Relaxed surfaces of AlAsO4 (I41md)

Miller indices refer to the conventional cell with roughly a = 6.2 Å, c = 5.6 Å. A slab's termination, or an adsorbate's site, needn't be the most stable one. Unless it was free, the lattice is the bulk crystal's, which may come from another functional.

A (100) slab (8 Al, 8 As and 32 O atoms), relaxed in r2SCAN+rVV10:
48
Lattice="5.6552 0 0 0 6.1489 0 0 0 25.5508" pbc="T T F"
O 4.238 0 6.797
O 1.522 0 6.963
As 2.951 0 7.89
Al 5.644 0 7.968
O 2.878 1.946 8.04
O 5.605 1.923 7.998
O 2.878 4.202 8.04
O 5.605 4.226 7.998
Al 1.384 3.074 8.303
As 4.289 3.074 8.32
O 1.364 0 9.337
O 4.169 0 9.25
O 1.317 3.074 10.085
O 4.248 3.074 10.079
As 1.435 0 11.098
Al 4.156 0 11.131
O 2.743 1.208 11.204
O 5.64 1.191 11.242
O 2.743 4.941 11.204
O 5.64 4.957 11.242
As 0.033 3.074 11.346
Al 2.748 3.074 11.312
O 4.248 3.074 12.439
O 1.338 3.074 12.501
O 4.166 0 13.049
O 1.42 0 13.112
As 2.861 0 14.204
Al 5.576 0 14.239
O 2.812 1.883 14.309
O 5.57 1.866 14.346
O 2.812 4.266 14.309
O 5.57 4.283 14.346
Al 1.328 3.074 14.419
As 4.263 3.074 14.453
O 1.421 0 15.471
O 4.144 0 15.465
O 4.192 3.074 16.214
O 1.342 3.074 16.301
As 1.462 0 17.231
Al 4.212 0 17.248
O 0.05 1.128 17.511
O 0.05 5.021 17.511
O 2.777 1.152 17.553
Al 2.816 3.074 17.582
O 2.777 4.997 17.553
As 0.124 3.074 17.66
O 4.35 3.074 18.587
O 1.41 3.074 18.754

A (110) slab (6 Al, 6 As and 24 O atoms), relaxed in r2SCAN+rVV10:
36
Lattice="5.1865 0 0 -2.1033 4.7409 0 0 0 26.4921" pbc="T T F"
O 3.978 0.795 6.834
O 0.146 3.134 6.891
As -0.973 2.197 7.79
Al 0.574 4.684 7.826
O 2.601 1.767 8.498
O -1.05 4.096 8.63
O 0.033 1.652 9.183
O 1.627 4.096 9.166
Al 1.599 2.425 9.971
As -2.073 4.674 9.979
O 1.498 0.73 10.808
O 3.104 3.112 10.809
O 4.102 0.695 11.339
O 0.506 3.145 11.312
Al -0.98 2.412 12.159
As 0.502 4.7 12.156
O 2.693 1.614 12.987
O -0.929 4.08 12.994
O 0.123 1.709 13.498
O 1.642 3.985 13.505
Al 0.072 0.042 14.333
As 1.554 2.329 14.336
O 1.558 0.775 15.18
O 3.05 3.066 15.153
O 4.155 0.741 15.683
O 0.447 3.1 15.684
Al 2.651 0.054 16.521
As -1.021 2.303 16.513
O 2.679 1.726 17.326
O -1.019 4.022 17.309
O 0.002 1.725 17.862
O 1.549 4.137 17.994
Al 1.626 2.314 18.666
As -2.024 4.567 18.703
O 1.197 0.764 19.601
O 2.927 3.165 19.658

A (310) slab (12 Al, 12 As and 48 O atoms), relaxed in r2SCAN+rVV10 with the first 32 atoms held:
72
Lattice="5.6552 0 0 -2.8276 9.7222 0 0 0 26.1371" pbc="T T F"
O -1.48 9.342 10.849
O 1.438 9.351 10.877
As 1.465 2.917 11.019
Al 4.183 2.917 11.019
O -1.39 6.205 11.16
O 1.348 6.214 11.188
O 0.024 1.803 11.39
O 2.762 1.775 11.399
As 0.052 0 11.991
Al 2.769 0 11.991
O -0.066 7.948 12.582
O 2.852 7.919 12.592
O 1.438 3.518 12.821
O 4.176 3.508 12.793
As -1.362 6.806 12.963
Al 1.355 6.806 12.963
O 1.348 0.381 13.133
O 4.265 0.371 13.105
O -0.066 5.664 13.344
O 2.852 5.692 13.334
Al -0.059 3.889 13.935
As 2.879 3.889 13.935
O -0.066 2.114 14.527
O 2.852 2.086 14.536
O 1.348 7.397 14.738
O -1.39 7.407 14.766
Al 1.355 0.972 14.908
As 4.293 0.972 14.908
O 1.438 4.26 15.049
O 4.176 4.27 15.077
O 0.024 9.581 15.279
O 2.762 9.553 15.288
O 4.209 1.962 6.889
O 1.513 1.933 6.983
Al -0.007 1.938 8.035
As 2.901 1.922 8.002
O 5.595 0.096 8.479
O 2.866 0.152 8.516
O 1.364 5.398 8.882
O -1.307 5.472 8.953
O 4.196 2.357 9.211
O 0.074 7.718 9.234
Al -1.43 8.792 9.15
As 1.469 8.781 9.185
O 1.408 2.326 9.27
O 2.789 7.626 9.255
As 0.074 5.678 9.972
Al 2.808 5.755 9.958
O 0.026 3.992 10.711
O 2.772 4.036 10.655
As 0.058 7.816 15.862
Al 2.775 7.818 15.873
O 0.019 6.058 16.507
O 4.218 1.543 16.627
O 2.773 6.041 16.604
O 1.358 1.577 16.731
As 1.469 4.821 16.752
Al 4.23 4.835 16.782
O -1.368 8.163 16.982
O 1.36 8.171 17.009
O 2.791 3.849 17.384
O 0.088 3.95 17.366
Al 2.83 1.911 17.962
As 0.129 1.831 18.073
O 0.046 0.09 18.543
O 2.799 0.096 18.654
As -1.306 8.54 18.782
Al 1.434 8.581 18.775
O 4.362 2.323 18.877
O 1.416 2.315 19.057
O 0 7.547 19.321
O 2.966 7.649 19.317
